Relaxed structures: amorphous Ge9Ga7S84

A learned potential made each cell by melting and quenching, and set its density. DFT then relaxed only the atoms.

A cell of the glass (Ga6Ge7S67), relaxed in r2SCAN-D3:
80
Lattice="12.9968 0 0 0 12.9968 0 0 0 12.9968" pbc="T T T"
S 6.877 11.081 0.289
S 10.28 12.549 0.336
S 10.019 3.316 0.443
S 10.657 10.511 0.36
Ga 3.634 8.382 0.527
S 2.975 10.541 0.476
Ge 3.66 2.64 0.734
S 1.402 2.793 0.689
S 11.552 4.523 0.89
S 10.866 6.583 0.863
S 4.742 4.527 1.037
S 12.592 7.582 1.084
Ga 8.353 12.603 1.495
S 7.195 1.495 1.962
S 3.683 1.139 2.404
S 7.52 8.429 2.423
S 7.539 6.398 2.564
Ge 1.591 1.91 2.719
S 3.959 7.651 2.728
S 12.775 0.507 3.056
Ga 3.979 5.228 3.065
S 1.731 5.154 3.371
S 5.002 10.885 3.411
S 8.51 11.81 3.627
Ge 5.667 8.787 3.686
Ge 7.435 0.705 4.01
S 9.98 2.942 4.06
S 9.696 5.044 4.172
S 0.798 9.235 4.299
S 1.48 3.399 4.409
S 12.392 7.664 4.453
S 5.18 4.431 4.769
Ga 6.742 5.975 4.783
S 12.195 1.12 4.916
S 10.684 8.501 5.022
S 8.649 2.153 5.332
Ge 4.648 11.846 5.398
S 5.748 0.796 5.453
S 2.53 12.412 5.487
S 6.102 7.988 5.649
S 2.206 8.731 5.681
S 11.692 12.184 5.806
S 8.712 5.393 5.882
S 10.899 8.989 7.124
S 5.222 10.572 7.186
S 8.624 12.057 7.341
S 10.759 12.522 7.506
S 11.732 4.782 7.72
Ge 1.268 8.967 7.716
Ga 2.192 12.352 7.712
S 12.303 7.778 7.881
S 11.075 2.859 8.117
S 1.772 1.449 8.396
S 0.685 10.922 8.564
S 6.898 4.05 8.713
S 0.538 4.747 8.674
S 4.285 11.676 8.692
S 7.931 0.265 8.809
S 4.881 3.471 8.881
S 2.853 8.032 8.948
S 6.906 6.086 9.009
Ga 3.373 9.897 10.067
Ge 11.54 2.797 10.34
S 9.725 7.135 10.304
S 9.48 9.227 10.316
S 1.42 1.221 10.408
S 12.901 4.572 10.646
S 8.329 12.347 10.619
S 12.434 0.774 10.742
S 4.211 3.71 10.746
S 5.578 9.29 10.748
S 7.901 6.395 10.811
S 9.608 3.244 11.383
S 11.057 9.981 11.399
S 6.44 11.851 11.529
S 2.028 10.754 11.64
S 4.525 1.872 11.807
S 0.586 7.732 12.24
S 5.777 8.372 12.501
S 2.359 6.766 12.564

A cell of the glass (Ga6Ge7S68), relaxed in r2SCAN-D3:
81
Lattice="13.0517 0 0 0 13.0517 0 0 0 13.0517" pbc="T T T"
S 6.045 4.839 0.034
S 9.923 4.643 0.08
Ge 1.098 9.063 0.099
S 9.962 12.481 0.18
S 2.496 3.032 0.528
S 3.181 12.498 0.555
S 8.134 7.415 0.944
S 3.014 8.156 0.877
Ga 1.005 12.473 0.947
S 10.85 3.077 0.975
Ga 7.923 5.043 1.238
S 9.986 7.984 1.389
S 0.002 10.497 1.354
S 5.712 1.513 1.791
S 12.534 3.788 1.887
S 9.824 13.023 2.092
S 2.438 6.672 2.18
S 6.027 9.712 2.297
Ga 3.639 2.431 2.356
S 0.412 0.601 2.874
S 8.056 4.407 3.328
S 6.303 11.492 3.321
S 10.085 11.39 3.36
Ga 6.34 2.994 3.54
S 2.054 1.274 3.774
S 6.079 8.385 3.84
S 4.287 3.818 3.962
Ge 11.942 4.181 4.018
S 2.569 7.488 4.053
S 10.814 6.049 4.397
S 8.057 8.583 4.433
Ge 8.157 10.855 4.435
S 0.749 8.315 4.483
S 10.874 2.354 4.836
S 7.088 1.348 4.961
S 0.772 4.651 5.12
Ge 12.729 6.57 5.442
S 11.184 9.901 5.904
S 1.064 12.021 5.96
S 7.926 11.54 6.58
S 6.219 1.874 6.745
S 10.613 2.998 6.717
S 8.769 4.101 6.674
S 4.048 10.867 6.75
S 4.354 1.068 6.873
S 10.499 8.247 6.925
S 2.056 10.501 7.003
S 9.366 12.908 7.03
S 4.871 5.34 7.183
S 12.997 12.937 7.384
S 12.158 7.204 7.532
Ga 11.161 11.534 7.514
S 4.477 7.248 7.792
S 2.446 7.386 7.999
S 4.499 12.413 8.034
S 2.765 3.284 8.568
S 8.3 4.092 8.598
S 7.526 9.387 8.796
S 4.506 4.175 8.909
S 9.189 5.993 9.135
S 1.188 4.632 9.286
S 11.067 10.576 9.59
S 2.05 6.329 9.805
Ge 8.933 10.684 9.995
S 8.442 12.921 10.134
S 3.171 10.513 10.57
Ge 7.269 8.371 10.751
S 1.418 9.467 10.94
S 1.292 1.074 10.962
S 8.462 6.398 10.951
S 4.906 1.6 11.208
S 5.226 7.963 11.517
S 4.599 9.917 11.874
S 8.353 9.877 11.995
S 7.972 0.036 12.158
S 12.926 0.591 12.33
S 8.241 2.04 12.276
Ge 3.073 1.279 12.357
S 10.985 8.243 12.603
Ga 6.053 2.633 12.869
S 12.73 7.286 13.003

A cell of the glass (Ga6Ge7S68), relaxed in r2SCAN-D3:
81
Lattice="13.0517 0 0 0 13.0517 0 0 0 13.0517" pbc="T T T"
S 1.562 4.771 0.176
S 10.831 2.563 0.439
S 6.202 9.599 0.512
S 8.861 5.235 0.663
S 12.618 10.869 0.667
S 7.114 1.917 0.901
S 12.247 6.95 0.897
Ga 4.052 10.687 0.952
S 1.16 6.587 1.065
Ga 10.557 11.717 1.107
S 7.701 6.865 1.191
S 4.425 12.804 1.186
S 5.841 6.031 1.305
S 2.288 3.574 1.727
S 9.669 9.611 1.904
Ge 7.87 3.648 1.997
S 0.994 2.081 2.144
S 3.04 9.182 2.217
Ge 10.746 1.983 2.555
S 6.116 4.747 2.891
S 10.569 12.901 3.029
Ga 4.182 12.789 3.445
S 12.647 2.805 3.49
S 11.056 6.206 3.553
S 9.168 3.097 3.722
S 8.773 9.918 3.674
Ge 2.055 10.214 3.932
S 1.998 12.391 3.944
S 12.955 9.502 4.018
S 4.806 1.829 4.081
S 5.837 11.413 4.291
S 5.847 7.92 4.356
S 12.915 6.205 4.511
S 9.651 6.87 4.866
S 9.814 8.924 5.128
S 13.009 8.029 5.445
Ge 5.046 9.74 5.422
S 4.999 6.489 5.56
S 1.95 2.729 5.937
S 2.9 9.491 5.866
Ge 4.055 1.843 6.125
S 10.533 1.738 6.411
S 0.743 1.243 6.707
S 10.191 12.845 7.012
S 5.091 3.556 7.231
S 4.16 0.053 7.357
S 12.221 2.337 7.433
S 5.958 9.48 7.477
Ge 5.622 7.294 7.556
S 12.748 10.253 7.876
S 6.755 2.734 8.037
S 7.548 6.221 7.984
S 11.86 6.65 8.311
Ga 5.886 0.723 8.695
S 1.216 11.273 8.829
S 7.452 12.111 8.773
S 3.946 6.629 8.89
S 9.355 12.886 8.895
Ge 12.187 8.645 9.379
S 12.482 5.25 9.691
S 2.208 2.71 9.758
S 10.031 3.181 9.823
S 7.849 6.692 9.982
S 10.264 9.556 10.112
S 12.633 0.661 10.395
S 0.53 11.884 10.657
S 4.998 1.003 10.815
S 8.394 2.709 10.842
S 3.962 2.771 10.786
S 4.76 6.976 10.776
S 5.039 10.788 10.759
S 10.92 4.776 10.893
S 6.349 5.694 10.961
S 0.552 8.398 11.008
S 0.725 2.147 11.166
S 3.445 10.226 11.757
S 6.759 10.334 11.848
S 10.026 8.568 11.902
S 9.336 12.326 12.374
Ga 12.152 8.966 12.677
Ga 8.991 1.431 12.793

A cell of the glass (Ga6Ge7S68), relaxed in r2SCAN-D3:
81
Lattice="13.0517 0 0 0 13.0517 0 0 0 13.0517" pbc="T T T"
S 11.093 0.993 0.152
S 2.109 12.902 0.374
S 0.3 3.409 0.527
S 12.342 10.444 0.562
Ge 7.003 12.269 0.595
S 0.634 6.694 0.75
S 7.935 3.578 0.962
S 12.33 5.229 1.049
S 5.292 10.903 1.079
Ga 0.349 12.257 1.618
S 9.507 8.226 1.803
Ge 3.658 12.228 1.784
S 11.855 0.872 1.998
S 6.231 7.436 2.13
S 9.418 4.142 2.403
S 7.673 0.366 2.451
S 4.46 1.08 2.669
S 5.16 4.463 2.719
S 7.647 8.693 2.753
S 10.591 7.149 3.126
S 2.835 10.801 3.306
S 1.81 3.443 3.471
S 6.44 5.825 3.513
S 0.921 11.449 3.649
S 6.052 0.295 3.696
S 2.04 7.091 3.827
S 9.242 3.027 4.084
S 11.775 8.585 4.106
Ge 3.6 4.284 4.391
Ge 0.15 7.083 5.083
S 12.207 1.594 5.175
Ga 0.402 3.566 5.247
S 11.966 5.27 5.214
S 3.342 6.357 5.243
S 7.718 3.656 5.353
S 8.742 9.704 5.611
S 5.406 9.869 5.72
S 4.603 2.862 5.807
S 2.043 0.327 6.258
S 8.317 5.289 6.461
S 7.061 8.902 6.495
S 0.059 0.551 6.669
S 0.107 9.864 6.945
S 9.654 11.032 6.882
S 4.829 11.463 6.862
Ge 2.886 2.263 7.104
S 0.853 7.954 7.052
S 1.316 3.748 7.306
S 10.389 7.463 7.859
Ga 11.106 9.582 7.866
S 4.991 5.236 8.252
S 3.641 10.677 8.38
Ga 8.405 4.465 8.598
S 7.228 2.55 8.879
S 3.25 6.091 9.016
S 3.69 1.779 9.124
S 11.209 12.517 9.33
Ge 5.252 3.326 9.447
S 7.674 10.75 9.448
S 10.432 4.306 9.522
Ge 11.206 6.392 9.62
S 0.289 5.964 10.01
S 7.361 6.08 10.091
S 11.05 10.686 10.136
S 4.525 11.26 10.13
S 9.873 0.705 10.25
S 3.745 7.552 10.251
S 6.099 9.972 10.49
Ga 8.252 12.29 11.033
S 1.177 9.288 11.146
S 10.769 7.66 11.445
S 5.199 3.638 11.687
Ga 13.026 7.368 11.737
S 13.017 10.779 11.745
S 6.625 0.55 11.935
S 8.257 5.907 11.857
S 3.471 4.724 12.057
S 12.227 2.574 12.186
S 8.941 3.959 12.297
S 3.951 6.634 12.276
S 8.757 11.151 12.967

A cell of the glass (Ga4Ge8S66), relaxed in r2SCAN-D3:
78
Lattice="12.8977 0 0 0 12.8977 0 0 0 12.8977" pbc="T T T"
S 2.818 4.825 0.08
S 9.184 11.834 0.224
Ga 4.67 1.364 0.254
S 12.594 11.139 0.701
S 6.33 12.875 1.134
S 6.141 9.533 1.51
S 7.453 5.941 1.708
S 3.019 1.278 1.756
S 9.528 8.911 1.801
S 9.617 2.061 2.075
Ge 9.941 12.706 2.168
S 5.595 5.481 2.33
S 12.175 12.391 2.262
S 11.027 7.681 2.45
Ge 7.549 8.064 2.495
S 7.76 2.494 2.883
S 12.063 4.022 3.045
S 3.241 9.916 3.055
S 0.677 5.386 3.166
S 5.234 10.373 3.168
S 4.34 1.544 3.361
S 2.463 4.433 3.438
S 3.054 7.912 3.483
S 12.008 8.619 4.027
S 9.314 11.843 4.144
S 5.812 5.036 4.456
S 7.448 12.652 4.535
S 7.074 8.012 4.686
S 7.732 1.769 4.794
S 7.513 5.99 4.902
S 1.421 0.325 4.95
S 11.3 4.012 5.007
Ge 3.044 1.805 5.167
S 2.341 7.61 5.38
S 2.458 3.939 5.475
S 11.064 2.093 5.589
S 11.722 7.544 5.703
Ge 12.859 1.034 6.49
S 4.526 1.175 6.745
S 3.921 7.617 6.702
S 10.176 8.556 6.682
S 11.695 12.187 7.118
S 5.423 2.942 7.28
S 3.683 9.35 7.781
S 1.094 2.356 7.969
S 8.081 6.367 8.354
Ge 10.039 7.366 8.58
S 2.255 12.183 8.626
S 11.623 5.849 8.694
S 0.113 9.132 8.732
Ga 0.126 11.364 8.753
S 4.545 3.599 9.015
Ge 2.171 8.606 9.325
S 1.82 1.094 9.448
S 2.34 6.455 9.623
S 8.067 3.168 9.757
S 5.521 7.65 9.926
S 9.883 9.121 10.013
S 5.879 0.384 10.186
Ge 7.948 5.362 10.321
Ge 6.044 2.655 10.416
S 6.498 9.401 10.648
S 11.954 12.352 10.582
Ga 11.503 5.447 10.912
S 11.702 3.069 11.125
S 5.971 6.189 11.22
S 2.65 9.785 11.248
S 4.262 0.015 11.331
S 8.307 8.808 11.315
S 2 3.38 11.829
Ga 1.832 6.55 11.834
S 9.452 5.689 11.868
S 0.426 12.348 12.058
S 12.599 6.659 12.404
S 5.801 3.183 12.529
S 0.117 2.864 12.617
S 3.017 8.393 12.652
S 7.823 0.439 12.768

A cell of the glass (Ga6Ge7S67), relaxed in r2SCAN-D3:
80
Lattice="12.9968 0 0 0 12.9968 0 0 0 12.9968" pbc="T T T"
S 6.603 8.152 0.21
S 12.083 11.577 0.207
S 11.904 0.611 0.296
Ge 12.835 7.009 0.315
S 10.758 4.595 0.505
S 10.665 6.65 0.75
S 7.135 4.528 0.845
S 7.8 0.136 0.909
S 3.235 1.194 1.115
S 1.02 5.289 1.233
S 8.591 11.212 1.267
S 0.522 8.816 1.482
S 5.748 9.44 1.623
S 2.421 8.099 1.864
S 1.966 0.535 2.557
S 7.838 3.761 2.698
S 2.049 6.294 2.722
S 10.966 10.011 2.876
S 9.602 11.507 3.046
S 0.67 2.089 3.137
S 6.958 9.168 3.231
S 4.998 2.511 3.729
S 6.291 4.205 3.878
S 11.075 5.363 4.049
S 9.571 6.678 4.377
S 4.472 11.253 4.473
S 6.064 7.948 4.642
Ga 10.715 8.658 4.714
S 0.901 11.099 4.659
S 12.864 7.932 5.003
S 7.51 0.15 5.235
S 0.951 2.228 5.156
S 12.588 5.933 5.307
S 11.334 12.733 5.536
S 4.218 2.368 5.586
S 2.494 3.526 5.594
Ge 5.085 9.587 5.805
Ge 2.735 11.15 5.92
S 12.401 11.038 6.064
S 9.141 9.603 6.153
S 9.721 2.427 6.289
S 7.762 1.836 6.392
S 3.131 9.054 6.682
Ga 8.022 11.701 6.876
Ge 10.686 0.726 7.444
S 7.951 6.412 7.375
S 2.812 12.61 7.53
S 6.196 10.423 7.629
Ge 9.271 8.091 7.849
S 11.322 7.395 8.134
S 12.554 1.07 8.593
S 9.236 12.517 8.578
Ga 4.42 11.653 8.84
S 6.061 4.063 9.112
Ga 6.893 6.162 9.342
S 5.324 7.742 9.641
S 5.675 0.304 9.75
S 10.419 3.823 9.658
S 8.559 9.208 9.705
S 4.166 4.349 9.804
S 3.073 10.272 10.05
Ga 11.755 8.198 10.182
S 11.787 10.46 10.156
Ge 11.81 2.257 10.326
S 2.201 1.741 10.955
S 6.749 12.093 11.011
S 0.305 6.924 11.161
S 9.454 8.113 11.171
S 0.667 3.067 11.333
S 8.298 6.304 11.28
S 0.183 11.046 11.537
Ga 9.491 4.218 11.666
Ge 4.859 7.958 11.753
S 10.539 1.199 11.871
S 4.478 4.557 11.862
S 3.734 9.906 11.95
S 2.391 0.325 12.4
S 7.585 3.184 12.378
S 3.544 6.239 12.468
S 6.107 12.6 12.952
